Relaxed structures from a DFT study of the CsCl-type RuAl(110) / 7.9 Cl atoms per nm² / CsCl-type RuAl(110) junction

They can include metastable forms and reference structures, such as a clean host or a free molecule. Learned potentials proposed many of the starting structures, and made any amorphous part.

The stack (Al50Cl5Ru50), relaxed in r2SCAN under constraints:
105
Lattice="7.3069 0 0 2.4356 8.6113 0 0 0 35" pbc="T T F"
Ru 3.653 0 6.5
Al 6.089 0.861 6.5
Ru 1.218 1.722 6.5
Al 3.653 2.583 6.5
Ru 6.089 3.445 6.5
Al 1.218 4.306 6.5
Ru 3.653 5.167 6.5
Al 6.089 6.028 6.5
Ru 8.525 6.889 6.5
Al 3.653 7.75 6.5
Ru 0 0 8.609
Al 2.436 0.861 8.609
Ru 4.871 1.722 8.609
Al 7.307 2.583 8.609
Ru 2.436 3.445 8.609
Al 4.871 4.306 8.609
Ru 7.307 5.167 8.609
Al 2.436 6.028 8.609
Ru 4.871 6.889 8.609
Al 7.307 7.75 8.609
Ru 3.653 0.001 10.717
Al 6.09 0.863 10.688
Ru 1.219 1.726 10.716
Al 3.65 2.588 10.697
Ru 6.091 3.443 10.713
Al 1.221 4.308 10.697
Ru 3.654 5.169 10.717
Al 6.088 6.029 10.696
Ru 8.525 6.894 10.713
Al 3.658 7.749 10.697
Ru 7.31 0.017 12.776
Al 2.437 0.865 12.848
Ru 4.87 1.714 12.775
Ru 2.437 3.461 12.795
Al 4.883 4.296 12.84
Ru 7.308 5.171 12.785
Al 2.426 6.045 12.84
Ru 4.872 6.879 12.794
Al 7.309 2.595 12.852
Al 7.307 7.747 12.853
Al 6.089 0.868 14.799
Al 3.666 2.568 14.797
Al 8.505 4.344 14.835
Al 6.114 6.003 14.836
Al 3.646 7.776 14.795
Ru 1.244 1.768 14.99
Ru 6.08 3.422 14.998
Ru 3.658 5.173 14.985
Ru 8.535 6.923 14.995
Ru 6.065 8.577 14.992
Cl 3.654 5.195 17.316
Cl 1.676 2.341 17.365
Cl 5.72 2.778 17.397
Cl 8.93 7.652 17.386
Cl 5.653 8.048 17.377
Ru 4.9 4.368 19.228
Ru 2.453 0.906 19.27
Ru 7.343 2.644 19.279
Ru 2.449 6.047 19.253
Ru 7.312 7.777 19.271
Al 0.044 0.08 19.543
Al 4.862 1.727 19.541
Al 7.328 5.211 19.492
Al 2.479 3.494 19.57
Al 4.866 6.924 19.566
Al 3.671 0.038 21.479
Ru 6.108 0.906 21.511
Al 1.239 1.771 21.48
Ru 3.682 2.626 21.531
Al 6.125 3.486 21.479
Ru 1.245 4.359 21.514
Al 3.673 5.21 21.469
Ru 6.101 6.062 21.51
Al 8.527 6.937 21.479
Ru 3.665 7.795 21.53
Al 0.013 0.047 23.626
Ru 2.455 0.907 23.6
Al 4.898 1.766 23.627
Ru 7.33 2.628 23.6
Al 2.45 3.492 23.622
Ru 4.884 4.351 23.597
Al 7.326 5.213 23.621
Ru 2.463 6.074 23.598
Al 4.897 6.933 23.621
Ru 7.323 7.797 23.599
Al 3.674 0.048 25.707
Ru 6.11 0.909 25.707
Al 1.238 1.77 25.707
Ru 3.674 2.631 25.707
Al 6.11 3.493 25.707
Ru 1.238 4.354 25.707
Al 3.674 5.215 25.707
Ru 6.11 6.076 25.707
Al 8.545 6.937 25.707
Ru 3.674 7.798 25.707
Al 0.021 0.048 27.816
Ru 2.456 0.909 27.816
Al 4.892 1.77 27.816
Ru 7.328 2.631 27.816
Al 2.456 3.493 27.816
Ru 4.892 4.354 27.816
Al 7.328 5.215 27.816
Ru 2.456 6.076 27.816
Al 4.892 6.937 27.816
Ru 7.328 7.798 27.816

The stack (Al50Cl5Ru50), relaxed in r2SCAN under constraints:
105
Lattice="7.3069 0 0 2.4356 8.6113 0 0 0 35" pbc="T T F"
Ru 3.653 0 6.5
Al 6.089 0.861 6.5
Ru 1.218 1.722 6.5
Al 3.653 2.583 6.5
Ru 6.089 3.445 6.5
Al 1.218 4.306 6.5
Ru 3.653 5.167 6.5
Al 6.089 6.028 6.5
Ru 8.525 6.889 6.5
Al 3.653 7.75 6.5
Ru 0 0 8.609
Al 2.436 0.861 8.609
Ru 4.871 1.722 8.609
Al 7.307 2.583 8.609
Ru 2.436 3.445 8.609
Al 4.871 4.306 8.609
Ru 7.307 5.167 8.609
Al 2.436 6.028 8.609
Ru 4.871 6.889 8.609
Al 7.307 7.75 8.609
Al 6.082 0.861 10.694
Ru 1.209 1.72 10.719
Al 3.651 2.582 10.695
Ru 6.095 3.442 10.718
Al 1.222 4.302 10.695
Ru 3.649 5.165 10.717
Al 6.081 6.027 10.69
Ru 8.523 6.887 10.716
Al 3.659 7.746 10.689
Ru 6.091 8.608 10.716
Al 2.449 0.855 12.836
Ru 4.876 1.728 12.801
Al 7.305 2.579 12.846
Ru 2.425 3.431 12.806
Al 4.852 4.306 12.837
Ru 7.297 5.164 12.786
Al 2.432 6.018 12.837
Ru 4.869 6.887 12.805
Al 7.306 7.751 12.835
Ru 2.442 8.606 12.785
Al 6.11 0.863 14.745
Al 8.498 4.293 14.75
Al 3.652 2.58 14.823
Al 6.111 6.06 14.773
Al 3.622 7.707 14.774
Ru 3.667 0.014 15.036
Ru 3.636 5.146 15.045
Ru 8.519 6.887 15.045
Ru 1.224 1.737 15.088
Ru 6.081 3.417 15.06
Cl 2.041 0.148 16.915
Cl 5.252 5.024 16.93
Cl 1.974 5.418 16.937
Cl 7.74 8.323 16.949
Cl 7.282 2.566 16.998
Ru 2.397 0.793 19.314
Ru 7.283 2.544 19.328
Ru 4.852 4.294 19.317
Ru 2.383 5.948 19.32
Ru 7.304 7.75 19.323
Al 4.822 1.715 19.477
Al 2.431 3.373 19.476
Al 7.27 5.147 19.517
Al 4.842 6.85 19.513
Al 2.419 8.55 19.515
Ru 6.061 0.833 21.516
Al 1.2 1.667 21.473
Ru 3.625 2.542 21.527
Al 6.05 3.417 21.472
Ru 8.496 4.25 21.518
Al 3.624 5.118 21.459
Ru 6.063 5.999 21.536
Al 8.497 6.847 21.464
Ru 3.623 7.697 21.537
Al 6.062 8.577 21.46
Ru 2.407 0.815 23.599
Al 4.844 1.68 23.615
Ru 7.278 2.54 23.594
Al 2.405 3.401 23.615
Ru 4.841 4.266 23.598
Al 7.281 5.121 23.614
Ru 2.405 5.983 23.595
Al 4.842 6.846 23.623
Ru 7.278 7.708 23.595
Al 9.709 8.571 23.614
Ru 6.058 0.816 25.702
Al 1.187 1.677 25.702
Ru 3.623 2.538 25.702
Al 6.058 3.4 25.702
Ru 8.494 4.261 25.702
Al 3.623 5.122 25.702
Ru 6.058 5.983 25.702
Al 8.494 6.844 25.702
Ru 3.623 7.705 25.702
Al 6.058 8.566 25.702
Ru 2.405 0.816 27.811
Al 4.841 1.677 27.811
Ru 7.276 2.538 27.811
Al 2.405 3.4 27.811
Ru 4.841 4.261 27.811
Al 7.276 5.122 27.811
Ru 2.405 5.983 27.811
Al 4.841 6.844 27.811
Ru 7.276 7.705 27.811
Al 9.712 8.566 27.811

The stack (Al50Cl5Ru50), relaxed in r2SCAN under constraints:
105
Lattice="7.3069 0 0 2.4356 8.6113 0 0 0 35" pbc="T T F"
Ru 3.653 0 6.5
Al 6.089 0.861 6.5
Ru 1.218 1.722 6.5
Al 3.653 2.583 6.5
Ru 6.089 3.445 6.5
Al 1.218 4.306 6.5
Ru 3.653 5.167 6.5
Al 6.089 6.028 6.5
Ru 8.525 6.889 6.5
Al 3.653 7.75 6.5
Ru 0 0 8.609
Al 2.436 0.861 8.609
Ru 4.871 1.722 8.609
Al 7.307 2.583 8.609
Ru 2.436 3.445 8.609
Al 4.871 4.306 8.609
Ru 7.307 5.167 8.609
Al 2.436 6.028 8.609
Ru 4.871 6.889 8.609
Al 7.307 7.75 8.609
Ru 3.652 0.003 10.714
Al 6.092 0.859 10.698
Ru 1.216 1.721 10.717
Al 3.653 2.584 10.689
Ru 6.089 3.446 10.717
Al 8.52 4.309 10.698
Ru 3.653 5.164 10.714
Al 6.09 6.029 10.697
Ru 8.524 6.889 10.718
Al 3.651 7.75 10.697
Ru 4.872 1.735 12.777
Al 7.305 2.584 12.85
Ru 2.432 3.433 12.777
Ru 7.306 5.181 12.796
Al 2.445 6.015 12.841
Ru 4.87 6.89 12.786
Al 7.295 7.764 12.841
Ru 2.434 8.599 12.796
Al 2.433 0.854 12.854
Al 4.871 4.314 12.854
Al 6.077 0.883 14.798
Al 3.652 2.584 14.801
Al 1.225 4.286 14.798
Al 6.065 6.06 14.837
Al 3.674 7.719 14.837
Ru 3.661 0.03 14.999
Ru 1.19 1.683 14.994
Ru 6.111 3.486 14.994
Ru 3.641 5.139 14.999
Ru 8.522 6.89 14.988
Cl 8.521 6.896 17.319
Cl 4.032 0.714 17.397
Cl 0.764 1.138 17.375
Cl 6.529 4.039 17.376
Cl 3.258 4.455 17.396
Ru 2.432 6.054 19.248
Ru 7.289 7.734 19.244
Ru 2.409 0.85 19.281
Ru 7.297 2.588 19.276
Ru 4.877 4.327 19.28
Al 4.887 1.765 19.548
Al 2.399 3.412 19.549
Al 4.861 6.894 19.499
Al 7.321 5.179 19.573
Al 9.708 8.61 19.574
Al 3.626 0.009 21.485
Ru 6.07 0.868 21.537
Al 1.205 1.722 21.486
Ru 3.643 2.589 21.518
Al 6.08 3.455 21.486
Ru 8.522 4.31 21.537
Al 3.659 5.169 21.485
Ru 6.086 6.043 21.519
Al 8.514 6.895 21.476
Ru 3.635 7.746 21.519
Al 7.301 0.004 23.629
Ru 2.421 0.868 23.607
Al 4.853 1.729 23.634
Ru 7.295 2.589 23.607
Al 2.431 3.449 23.634
Ru 4.863 4.311 23.606
Al 7.29 5.174 23.629
Ru 2.417 6.034 23.605
Al 4.86 6.895 23.628
Ru 7.302 7.756 23.605
Al 3.641 0.006 25.715
Ru 6.077 0.867 25.715
Al 1.206 1.728 25.715
Ru 3.641 2.589 25.715
Al 6.077 3.451 25.715
Ru 8.512 4.312 25.715
Al 3.641 5.173 25.715
Ru 6.077 6.034 25.715
Al 8.512 6.895 25.715
Ru 3.641 7.756 25.715
Al 7.295 0.006 27.824
Ru 2.423 0.867 27.824
Al 4.859 1.728 27.824
Ru 7.295 2.589 27.824
Al 2.423 3.451 27.824
Ru 4.859 4.312 27.824
Al 7.295 5.173 27.824
Ru 2.423 6.034 27.824
Al 4.859 6.895 27.824
Ru 7.295 7.756 27.824

The stack (Al50Cl5Ru50), relaxed in r2SCAN under constraints:
105
Lattice="7.3069 0 0 2.4356 8.6113 0 0 0 35" pbc="T T F"
Ru 3.653 0 6.5
Al 6.089 0.861 6.5
Ru 1.218 1.722 6.5
Al 3.653 2.583 6.5
Ru 6.089 3.445 6.5
Al 1.218 4.306 6.5
Ru 3.653 5.167 6.5
Al 6.089 6.028 6.5
Ru 8.525 6.889 6.5
Al 3.653 7.75 6.5
Ru 0 0 8.609
Al 2.436 0.861 8.609
Ru 4.871 1.722 8.609
Al 7.307 2.583 8.609
Ru 2.436 3.445 8.609
Al 4.871 4.306 8.609
Ru 7.307 5.167 8.609
Al 2.436 6.028 8.609
Ru 4.871 6.889 8.609
Al 7.307 7.75 8.609
Ru 3.65 0.004 10.721
Al 6.083 0.865 10.693
Ru 1.218 1.722 10.721
Al 3.659 2.58 10.693
Ru 6.092 3.441 10.721
Al 8.515 4.316 10.688
Ru 3.653 5.161 10.717
Al 6.089 6.028 10.699
Ru 8.525 6.895 10.717
Al 3.663 7.74 10.688
Ru 4.871 1.722 12.813
Ru 2.422 3.454 12.762
Ru 7.304 5.163 12.8
Al 2.436 6.028 12.839
Ru 4.874 6.892 12.8
Ru 2.45 8.601 12.762
Al 2.432 0.868 12.864
Al 7.311 2.576 12.863
Al 4.883 4.308 12.853
Al 7.295 7.748 12.853
Al 6.136 0.782 14.758
Al 3.606 2.663 14.758
Al 1.259 4.351 14.791
Al 6.089 6.028 14.825
Al 3.612 7.705 14.791
Ru 3.615 0.055 14.979
Ru 6.128 3.39 14.978
Ru 3.671 5.173 14.996
Ru 8.508 6.883 14.996
Ru 1.218 1.722 15.118
Cl 4.871 1.721 16.638
Cl 2.032 0.208 16.941
Cl 7.71 3.236 16.942
Cl 3.803 5.087 17.387
Cl 8.376 6.968 17.387
Ru 2.438 6.031 19.19
Ru 2.445 0.843 19.392
Ru 7.302 2.608 19.391
Ru 4.796 4.365 19.483
Ru 7.387 7.698 19.483
Al 0.041 0.046 19.62
Al 4.874 1.725 19.556
Al 2.399 3.405 19.619
Al 7.251 5.13 19.63
Al 4.931 6.932 19.63
Al 1.22 1.725 21.542
Al 3.655 0.018 21.556
Ru 6.09 0.865 21.626
Ru 3.657 2.586 21.626
Al 6.092 3.433 21.556
Ru 1.22 4.314 21.626
Al 3.641 5.179 21.566
Al 8.541 6.883 21.566
Ru 3.655 7.748 21.626
Ru 6.091 6.031 21.663
Al 7.308 0.006 23.717
Ru 2.436 0.861 23.693
Al 4.874 1.725 23.718
Ru 7.311 2.59 23.693
Al 2.439 3.444 23.717
Ru 4.873 4.308 23.698
Al 7.315 5.167 23.729
Ru 2.438 6.031 23.693
Al 4.867 6.895 23.729
Ru 7.31 7.754 23.698
Al 3.656 0.003 25.803
Ru 6.091 0.864 25.803
Al 1.22 1.725 25.803
Ru 3.656 2.587 25.803
Al 6.091 3.448 25.803
Ru 1.22 4.309 25.803
Al 3.656 5.17 25.803
Ru 6.091 6.031 25.803
Al 8.527 6.892 25.803
Ru 3.656 7.753 25.803
Al 0.002 0.003 27.913
Ru 2.438 0.864 27.913
Al 4.874 1.725 27.913
Ru 7.309 2.587 27.913
Al 2.438 3.448 27.913
Ru 4.874 4.309 27.913
Al 7.309 5.17 27.913
Ru 2.438 6.031 27.913
Al 4.874 6.892 27.913
Ru 7.309 7.753 27.913

The stack (Al50Cl5Ru50), relaxed in r2SCAN under constraints:
105
Lattice="7.3069 0 0 2.4356 8.6113 0 0 0 35" pbc="T T F"
Ru 3.653 0 6.5
Al 6.089 0.861 6.5
Ru 1.218 1.722 6.5
Al 3.653 2.583 6.5
Ru 6.089 3.445 6.5
Al 1.218 4.306 6.5
Ru 3.653 5.167 6.5
Al 6.089 6.028 6.5
Ru 8.525 6.889 6.5
Al 3.653 7.75 6.5
Ru 0 0 8.609
Al 2.436 0.861 8.609
Ru 4.871 1.722 8.609
Al 7.307 2.583 8.609
Ru 2.436 3.445 8.609
Al 4.871 4.306 8.609
Ru 7.307 5.167 8.609
Al 2.436 6.028 8.609
Ru 4.871 6.889 8.609
Al 7.307 7.75 8.609
Ru 3.654 0.001 10.715
Al 6.088 0.864 10.696
Ru 1.216 1.719 10.72
Al 3.654 2.583 10.695
Ru 6.091 3.448 10.72
Al 1.219 4.302 10.695
Ru 3.653 5.166 10.715
Al 6.095 6.026 10.684
Ru 8.525 6.889 10.72
Al 3.647 7.753 10.684
Ru 4.87 1.723 12.787
Ru 2.437 3.444 12.787
Ru 7.307 5.172 12.787
Al 2.421 6.037 12.847
Ru 4.871 6.889 12.75
Al 7.321 7.741 12.847
Ru 2.436 8.606 12.787
Al 2.435 0.876 12.857
Al 7.307 2.583 12.871
Al 4.872 4.291 12.856
Al 6.128 0.904 14.793
Al 8.486 4.263 14.793
Al 6.032 5.988 14.783
Al 3.711 7.791 14.783
Al 3.653 2.583 14.857
Ru 3.576 5.223 14.93
Ru 6.167 8.556 14.93
Ru 1.225 1.701 15.021
Ru 6.082 3.466 15.021
Ru 8.525 6.889 15.223
Cl 2.586 5.95 17.026
Cl 7.159 7.83 17.026
Cl 0.815 1.071 17.472
Cl 6.493 4.099 17.471
Cl 3.654 2.583 17.775
Ru 7.309 2.587 19.295
Ru 2.4 0.92 19.434
Ru 4.912 4.255 19.435
Ru 2.455 6.037 19.417
Ru 7.292 7.747 19.417
Al 7.35 5.215 19.622
Al 4.873 6.893 19.588
Al 9.703 8.569 19.621
Al 4.921 1.646 19.655
Al 2.391 3.527 19.655
Al 1.217 1.732 21.549
Al 6.095 3.441 21.55
Al 3.644 0.001 21.56
Ru 3.656 2.587 21.6
Al 3.667 5.173 21.56
Ru 6.088 6.028 21.613
Al 8.527 6.892 21.574
Ru 3.658 7.757 21.613
Ru 6.105 0.854 21.651
Ru 8.513 4.319 21.652
Ru 2.435 0.868 23.692
Al 4.868 1.729 23.72
Ru 7.309 2.587 23.692
Al 2.444 3.444 23.72
Ru 4.877 4.305 23.692
Al 7.3 5.18 23.725
Ru 2.438 6.026 23.696
Al 4.873 6.893 23.713
Ru 7.309 7.759 23.696
Al 2.447 8.605 23.725
Al 3.656 0.003 25.803
Ru 6.091 0.865 25.803
Al 1.22 1.726 25.803
Ru 3.656 2.587 25.803
Al 6.091 3.448 25.803
Ru 1.22 4.309 25.803
Al 3.656 5.17 25.803
Ru 6.091 6.031 25.803
Al 8.527 6.892 25.803
Ru 3.656 7.754 25.803
Al 0.002 0.003 27.913
Ru 2.438 0.865 27.913
Al 4.874 1.726 27.913
Ru 7.309 2.587 27.913
Al 2.438 3.448 27.913
Ru 4.874 4.309 27.913
Al 7.309 5.17 27.913
Ru 2.438 6.031 27.913
Al 4.874 6.892 27.913
Ru 7.309 7.754 27.913

The stack (Al50Cl5Ru50), relaxed in r2SCAN under constraints:
105
Lattice="7.3069 0 0 2.4356 8.6113 0 0 0 35" pbc="T T F"
Ru 3.653 0 6.5
Al 6.089 0.861 6.5
Ru 1.218 1.722 6.5
Al 3.653 2.583 6.5
Ru 6.089 3.445 6.5
Al 1.218 4.306 6.5
Ru 3.653 5.167 6.5
Al 6.089 6.028 6.5
Ru 8.525 6.889 6.5
Al 3.653 7.75 6.5
Ru 0 0 8.609
Al 2.436 0.861 8.609
Ru 4.871 1.722 8.609
Al 7.307 2.583 8.609
Ru 2.436 3.445 8.609
Al 4.871 4.306 8.609
Ru 7.307 5.167 8.609
Al 2.436 6.028 8.609
Ru 4.871 6.889 8.609
Al 7.307 7.75 8.609
Ru 3.651 0.004 10.712
Al 6.085 0.861 10.7
Ru 1.215 1.717 10.713
Al 3.655 2.584 10.696
Ru 6.089 3.443 10.716
Al 8.523 4.305 10.696
Ru 3.656 5.172 10.711
Al 6.094 6.028 10.699
Ru 8.528 6.887 10.712
Al 3.653 7.751 10.694
Ru 4.873 1.731 12.801
Al 7.32 2.571 12.845
Ru 2.437 3.443 12.784
Al 4.859 4.317 12.843
Ru 7.306 5.158 12.8
Al 2.439 6.016 12.848
Ru 4.871 6.903 12.788
Al 7.306 7.749 12.827
Ru 2.434 8.597 12.791
Al 2.431 0.871 12.853
Al 6.107 0.854 14.811
Al 3.641 2.612 14.83
Al 1.238 4.279 14.825
Al 6.07 6.042 14.807
Al 3.653 7.75 14.825
Ru 3.673 0.015 14.964
Ru 1.229 1.719 14.999
Ru 6.093 3.451 14.972
Ru 3.644 5.168 14.991
Ru 8.501 6.873 14.974
Cl 3.978 0.604 17.274
Cl 0.746 0.955 17.284
Cl 6.11 3.467 17.277
Cl 4.163 5.959 17.271
Cl 8.312 6.593 17.28
Ru 3.69 0.037 19.589
Ru 1.247 1.743 19.559
Ru 6.11 3.472 19.582
Ru 3.661 5.192 19.562
Ru 8.518 6.895 19.584
Al 6.123 0.876 19.744
Al 3.658 2.634 19.726
Al 1.255 4.301 19.73
Al 6.086 6.064 19.749
Al 3.671 7.772 19.73
Al 2.45 0.893 21.702
Al 7.338 2.594 21.711
Al 4.877 4.34 21.712
Al 2.457 6.039 21.707
Al 7.323 7.773 21.729
Ru 0.016 0.009 21.763
Ru 4.891 1.754 21.755
Ru 2.455 3.466 21.771
Ru 7.324 5.182 21.755
Ru 4.889 6.925 21.768
Ru 3.669 0.026 23.843
Ru 1.234 1.74 23.842
Ru 6.107 3.466 23.839
Ru 3.674 5.195 23.844
Ru 8.546 6.91 23.843
Al 6.104 0.884 23.855
Al 3.673 2.607 23.86
Al 1.234 4.328 23.859
Al 6.112 6.05 23.856
Al 3.671 7.774 23.861
Ru 0.019 0.023 25.946
Al 2.454 0.884 25.946
Ru 4.89 1.745 25.946
Al 7.325 2.606 25.946
Ru 2.454 3.468 25.946
Al 4.89 4.329 25.946
Ru 7.325 5.19 25.946
Al 2.454 6.051 25.946
Ru 4.89 6.912 25.946
Al 7.325 7.773 25.946
Ru 3.672 0.023 28.055
Al 6.108 0.884 28.055
Ru 1.236 1.745 28.055
Al 3.672 2.606 28.055
Ru 6.108 3.468 28.055
Al 1.236 4.329 28.055
Ru 3.672 5.19 28.055
Al 6.108 6.051 28.055
Ru 8.543 6.912 28.055
Al 3.672 7.773 28.055

The stack (Al51Cl5Ru51), relaxed in r2SCAN under constraints:
107
Lattice="7.3069 0 0 2.4356 8.6113 0 0 0 35" pbc="T T F"
Ru 3.653 0 6.5
Al 6.089 0.861 6.5
Ru 1.218 1.722 6.5
Al 3.653 2.583 6.5
Ru 6.089 3.445 6.5
Al 1.218 4.306 6.5
Ru 3.653 5.167 6.5
Al 6.089 6.028 6.5
Ru 8.525 6.889 6.5
Al 3.653 7.75 6.5
Ru 0 0 8.609
Al 2.436 0.861 8.609
Ru 4.871 1.722 8.609
Al 7.307 2.583 8.609
Ru 2.436 3.445 8.609
Al 4.871 4.306 8.609
Ru 7.307 5.167 8.609
Al 2.436 6.028 8.609
Ru 4.871 6.889 8.609
Al 7.307 7.75 8.609
Ru 3.655 0.004 10.726
Al 6.085 0.871 10.713
Ru 1.225 1.713 10.71
Al 3.671 2.574 10.697
Ru 6.089 3.449 10.706
Al 8.521 4.311 10.684
Ru 3.654 5.166 10.714
Al 6.084 6.035 10.698
Ru 8.517 6.9 10.716
Al 3.653 7.747 10.694
Al 7.311 2.577 12.817
Ru 2.433 3.427 12.754
Al 4.856 4.32 12.832
Ru 7.303 5.172 12.773
Al 2.427 6.021 12.815
Ru 4.861 6.907 12.81
Ru 2.453 8.605 12.793
Al 2.458 0.85 12.881
Ru 4.879 1.735 12.852
Al 7.307 7.763 12.871
Al 6.155 0.818 14.823
Al 3.62 2.648 14.836
Al 1.233 4.291 14.765
Al 6.065 6.031 14.776
Ru 6.113 3.475 14.907
Al 3.657 7.758 14.879
Ru 1.215 1.757 14.975
Ru 3.613 5.158 15.01
Ru 8.555 6.855 15.001
Ru 6.109 8.609 15.036
Cl 4.83 1.282 16.796
Cl 1.301 1.786 17.302
Cl 6.434 4.003 17.303
Al 4.229 4.572 17.339
Cl 8.213 6.406 17.306
Ru 3.109 6.739 17.308
Cl 5.325 7.636 17.328
Ru 3.601 0.085 19.641
Ru 1.14 1.83 19.623
Ru 3.534 5.25 19.62
Ru 8.472 6.979 19.591
Ru 6.004 3.527 19.664
Al 3.568 7.853 19.731
Al 6.019 0.941 19.779
Al 3.559 2.701 19.773
Al 8.443 4.385 19.842
Al 5.985 6.106 19.825
Al 2.366 0.947 21.741
Ru 7.237 0.094 21.814
Ru 4.784 1.815 21.807
Al 7.213 2.67 21.779
Ru 2.346 3.521 21.849
Al 4.778 4.394 21.78
Ru 7.217 5.264 21.839
Al 2.338 6.124 21.784
Ru 4.775 6.989 21.809
Al 7.233 7.85 21.757
Ru 3.563 0.09 23.896
Al 6.001 0.955 23.907
Ru 1.136 1.808 23.9
Al 3.58 2.669 23.92
Ru 6.008 3.539 23.905
Al 8.439 4.4 23.927
Ru 3.568 5.259 23.892
Al 5.997 6.124 23.917
Ru 8.432 6.986 23.899
Al 3.563 7.84 23.916
Ru 7.222 0.092 26.004
Al 2.351 0.953 26.004
Ru 4.787 1.815 26.004
Al 7.222 2.676 26.004
Ru 2.351 3.537 26.004
Al 4.787 4.398 26.004
Ru 7.222 5.259 26.004
Al 2.351 6.12 26.004
Ru 4.787 6.981 26.004
Al 7.222 7.842 26.004
Ru 3.569 0.092 28.114
Al 6.004 0.953 28.114
Ru 1.133 1.815 28.114
Al 3.569 2.676 28.114
Ru 6.004 3.537 28.114
Al 8.44 4.398 28.114
Ru 3.569 5.259 28.114
Al 6.004 6.12 28.114
Ru 8.44 6.981 28.114
Al 3.569 7.842 28.114

The stack (Al51Cl5Ru51), relaxed in r2SCAN under constraints:
107
Lattice="7.3069 0 0 2.4356 8.6113 0 0 0 35" pbc="T T F"
Ru 3.653 0 6.5
Al 6.089 0.861 6.5
Ru 1.218 1.722 6.5
Al 3.653 2.583 6.5
Ru 6.089 3.445 6.5
Al 1.218 4.306 6.5
Ru 3.653 5.167 6.5
Al 6.089 6.028 6.5
Ru 8.525 6.889 6.5
Al 3.653 7.75 6.5
Ru 0 0 8.609
Al 2.436 0.861 8.609
Ru 4.871 1.722 8.609
Al 7.307 2.583 8.609
Ru 2.436 3.445 8.609
Al 4.871 4.306 8.609
Ru 7.307 5.167 8.609
Al 2.436 6.028 8.609
Ru 4.871 6.889 8.609
Al 7.307 7.75 8.609
Al 6.104 0.848 10.691
Ru 1.221 1.722 10.711
Al 3.645 2.591 10.682
Ru 6.087 3.441 10.702
Al 8.519 4.308 10.703
Ru 3.645 5.169 10.73
Al 6.091 6.024 10.694
Ru 8.527 6.886 10.727
Al 3.651 7.753 10.701
Ru 6.09 8.61 10.717
Ru 4.861 1.716 12.739
Ru 0.011 0.005 12.829
Al 7.298 2.587 12.813
Ru 2.434 3.439 12.812
Al 4.883 4.302 12.836
Ru 7.304 5.171 12.812
Ru 4.878 6.886 12.789
Al 2.427 0.856 12.85
Al 2.431 6.038 12.881
Al 7.313 7.741 12.852
Al 6.059 0.903 14.741
Al 3.706 2.565 14.761
Al 8.508 4.333 14.798
Al 6.053 6.01 14.801
Al 3.684 7.697 14.799
Ru 3.64 0.027 14.996
Ru 1.225 1.74 15.005
Ru 6.106 3.389 14.974
Ru 3.687 5.15 15.006
Ru 8.498 6.93 15.022
Cl 2.49 3.555 16.846
Cl 7.442 5.849 16.968
Cl 9.237 8.497 16.967
Ru 1.765 0.225 17.082
Al 4.335 6.349 17.066
Cl 4.006 0.556 17.317
Cl 5.951 3.15 17.412
Ru 7.192 0.122 19.296
Ru 4.777 1.875 19.302
Ru 7.177 5.344 19.33
Ru 2.311 3.587 19.351
Ru 4.665 6.992 19.367
Al 2.277 1.024 19.526
Al 7.249 2.701 19.49
Al 4.694 4.493 19.493
Al 2.302 6.136 19.517
Al 7.157 7.87 19.539
Al 5.963 1.013 21.445
Al 3.536 2.722 21.444
Ru 3.524 0.156 21.505
Ru 1.089 1.867 21.546
Ru 5.96 3.592 21.468
Al 8.382 4.45 21.464
Al 5.958 6.167 21.485
Ru 8.394 7.032 21.533
Al 3.505 7.897 21.504
Ru 3.508 5.298 21.559
Ru 7.164 0.155 23.602
Al 2.304 0.999 23.623
Ru 4.738 1.868 23.592
Al 7.162 2.741 23.613
Ru 2.306 3.583 23.601
Al 4.753 4.44 23.615
Ru 7.177 5.313 23.603
Al 2.298 6.178 23.632
Ru 4.74 7.031 23.598
Al 7.172 7.895 23.617
Ru 3.52 0.144 25.706
Al 5.955 1.005 25.706
Ru 1.084 1.867 25.706
Al 3.52 2.728 25.706
Ru 5.955 3.589 25.706
Al 8.391 4.45 25.706
Ru 3.52 5.311 25.706
Al 5.955 6.172 25.706
Ru 8.391 7.033 25.706
Al 3.52 7.894 25.706
Ru 7.173 0.144 27.815
Al 2.302 1.005 27.815
Ru 4.738 1.867 27.815
Al 7.173 2.728 27.815
Ru 2.302 3.589 27.815
Al 4.738 4.45 27.815
Ru 7.173 5.311 27.815
Al 2.302 6.172 27.815
Ru 4.738 7.033 27.815
Al 7.173 7.894 27.815
